Relaxed crystal structures

HfTi6S14 (R-3), relaxed in HSE06+D3:
{"group": "R-3", "cell": {"a": 8.979, "c": 18.246}, "sites": [["Hf", "3a", 0, 0, 0], ["Ti", "18f", 0.4316, 0.2871, 0.0007], ["S", "18f", 0.1985, 0.2491, 0.0784], ["S", "18f", 0.6205, 0.5248, 0.0764], ["S", "6c", 0, 0, 0.4096]]}

YTi6S13Cl (R3), relaxed in HSE06+D3:
{"group": "R3", "cell": {"a": 9.137, "c": 18.225}, "sites": [["Y", "3a", 0, 0, 0.0111], ["Ti", "9b", 0.4358, 0.2964, 0.0013], ["Ti", "9b", 0.583, 0.7157, -0.0048], ["S", "9b", 0.2141, 0.2745, 0.0803], ["S", "9b", 0.7986, 0.7444, 0.9225], ["S", "9b", 0.6268, 0.529, 0.0755], ["S", "9b", 0.3779, 0.4765, 0.9248], ["Cl", "3a", 0, 0, 0.4082], ["S", "3a", 0, 0, 0.5918]]}

ThTi6S14 (R-3), relaxed in HSE06+D3:
{"group": "R-3", "cell": {"a": 9.233, "c": 18.157}, "sites": [["Th", "3a", 0, 0, 0], ["Ti", "18f", 0.4405, 0.2906, 0.0042], ["S", "18f", 0.2151, 0.2726, 0.0783], ["S", "18f", 0.6234, 0.5279, 0.0764], ["S", "6c", 0, 0, 0.4075]]}

Ti6TeS14 (R-3), relaxed in HSE06+D3:
{"group": "R-3", "cell": {"a": 9.056, "c": 18.317}, "sites": [["Te", "3a", 0, 0, 0], ["Ti", "18f", 0.4354, 0.2884, 0.0015], ["S", "18f", 0.2026, 0.2549, 0.0774], ["S", "18f", 0.6217, 0.5264, 0.0761], ["S", "6c", 0, 0, 0.4094]]}

Ti6PoS14 (R-3), relaxed in HSE06+D3:
{"group": "R-3", "cell": {"a": 9.103, "c": 18.377}, "sites": [["Po", "3a", 0, 0, 0], ["Ti", "18f", 0.4356, 0.2865, 0.0023], ["S", "18f", 0.2094, 0.2644, 0.079], ["S", "18f", 0.624, 0.5283, 0.0755], ["S", "6c", 0, 0, 0.4083]]}

BiTi6S13Cl (R3), relaxed in HSE06+D3:
{"group": "R3", "cell": {"a": 9.174, "c": 18.321}, "sites": [["Bi", "3a", 0, 0, 0.0106], ["Ti", "9b", 0.4366, 0.2941, 0.0012], ["Ti", "9b", 0.5805, 0.714, -0.0053], ["S", "9b", 0.2181, 0.2787, 0.08], ["S", "9b", 0.7941, 0.7376, 0.9221], ["S", "9b", 0.6284, 0.5308, 0.075], ["S", "9b", 0.3762, 0.4751, 0.9253], ["Cl", "3a", 0, 0, 0.4082], ["S", "3a", 0, 0, 0.592]]}

BiTi6S13Br (R3), relaxed in HSE06+D3:
{"group": "R3", "cell": {"a": 9.205, "c": 18.433}, "sites": [["Bi", "3a", 0, 0, 0.0057], ["Ti", "9b", 0.4366, 0.2938, 0.0018], ["Ti", "9b", 0.582, 0.7142, -0.0061], ["S", "9b", 0.2141, 0.2731, 0.0781], ["S", "9b", 0.792, 0.733, 0.9211], ["S", "9b", 0.6285, 0.5305, 0.0745], ["S", "9b", 0.3759, 0.4755, 0.9262], ["Br", "3a", 0, 0, 0.4167], ["S", "3a", 0, 0, 0.594]]}

BiTi6S13F (R3), relaxed in HSE06+D3:
{"group": "R3", "cell": {"a": 9.07, "c": 18.346}, "sites": [["Bi", "3a", 0, 0, 0.022], ["Ti", "9b", 0.4353, 0.2932, 0.001], ["Ti", "9b", 0.5733, 0.7119, -0.0043], ["S", "9b", 0.2275, 0.2961, 0.0833], ["S", "9b", 0.7986, 0.7487, 0.9258], ["S", "9b", 0.6284, 0.5328, 0.0758], ["S", "9b", 0.3768, 0.4706, 0.923], ["F", "3a", 0, 0, 0.3753], ["S", "3a", 0, 0, 0.5911]]}

BiTi6S13Cl (R3), relaxed in optB88-vdW:
{"group": "R3", "cell": {"a": 9.341, "c": 18.822}, "sites": [["Bi", "3a", 0, 0, 0.0098], ["Ti", "9b", 0.438, 0.2942, 0.0023], ["Ti", "9b", 0.5809, 0.7157, -0.0068], ["S", "9b", 0.2178, 0.2785, 0.0786], ["S", "9b", 0.7935, 0.7362, 0.9228], ["S", "9b", 0.6283, 0.5314, 0.0736], ["S", "9b", 0.3769, 0.4749, 0.9265], ["Cl", "3a", 0, 0, 0.4064], ["S", "3a", 0, 0, 0.5938]]}

BiTi6S13Cl (R-3), relaxed in HSE06+D3:
{"group": "R-3", "cell": {"a": 9.184, "c": 36.169}, "sites": [["Bi", "3a", 0, 0, 0], ["Bi", "3b", 0, 0, 0.5], ["Ti", "18f", 0.5784, 0.7049, 0.0026], ["Ti", "18f", 0.5661, 0.7176, 0.5011], ["S", "18f", 0.7907, 0.7289, 0.0401], ["S", "18f", 0.3739, 0.474, 0.0377], ["S", "18f", 0.7848, 0.729, 0.54], ["S", "18f", 0.3745, 0.4699, 0.5382], ["S", "6c", 0, 0, 0.204], ["Cl", "6c", 0, 0, 0.7046]]}

BiTi6S13Cl (P3), relaxed in HSE06+D3:
{"group": "P3", "cell": {"a": 9.173, "c": 5.541}, "sites": [["Bi", "1a", 0, 0, 0.0242], ["Ti", "3d", 0.4367, 0.2936, 0.004], ["Ti", "3d", 0.5803, 0.714, -0.0142], ["S", "3d", 0.2158, 0.2748, 0.2624], ["S", "3d", 0.7915, 0.7354, 0.7415], ["S", "3d", 0.627, 0.5294, 0.2492], ["S", "3d", 0.3767, 0.4751, 0.755], ["Cl", "1b", "1/3", "2/3", 0.249], ["S", "1c", "2/3", "1/3", 0.7528]]}

BiTi6S13Cl (R3), relaxed in HSE06+D3:
{"group": "R3", "cell": {"a": 9.065, "c": 18.897}, "sites": [["Bi", "3a", 0, 0, 0.1362], ["Ti", "9b", 0.4282, 0.278, -0.0051], ["Ti", "9b", 0.5917, 0.7129, -0.0048], ["S", "9b", 0.2216, 0.2781, 0.078], ["S", "9b", 0.8091, 0.758, 0.9262], ["S", "9b", 0.6265, 0.5263, 0.0714], ["S", "9b", 0.3762, 0.4746, 0.928], ["Cl", "3a", 0, 0, 0.404], ["S", "3a", 0, 0, 0.5895]]}

BiTi6S13Cl (P1), relaxed in HSE06+D3:
{"group": "P1", "cell": {"a": 9.181, "b": 9.168, "c": 5.556, "alpha": 89.8, "beta": 89.95, "gamma": 120.27}, "sites": [["Bi", "1a", 0.989, 0.988, 0.987], ["Ti", "1a", 0.4473, 0.2829, 0.9947], ["Ti", "1a", 0.719, 0.146, 0.0042], ["Ti", "1a", 0.8512, 0.5698, 0.0133], ["Ti", "1a", 0.5584, 0.711, -0.0022], ["Ti", "1a", 0.2914, 0.8598, -0.0011], ["Ti", "1a", 0.14, 0.4451, 0.9849], ["Cl", "1a", 0.2123, 0.2652, 0.264], ["S", "1a", 0.7305, 0.9433, 0.26], ["S", "1a", 0.0542, 0.7874, 0.2596], ["S", "1a", 0.7847, 0.7283, 0.7374], ["S", "1a", 0.2701, 0.0527, 0.7406], ["S", "1a", 0.942, 0.2135, 0.7388], ["S", "1a", 0.6222, 0.5223, 0.2503], ["S", "1a", 0.4732, 0.0955, 0.2519], ["S", "1a", 0.905, 0.3751, 0.2493], ["S", "1a", 0.371, 0.4664, 0.7638], ["S", "1a", 0.5277, 0.9014, 0.7514], ["S", "1a", 0.0959, 0.6253, 0.7497], ["S", "1a", 0.329, 0.6639, 0.2481], ["S", "1a", 0.6689, 0.3342, 0.7512]]}
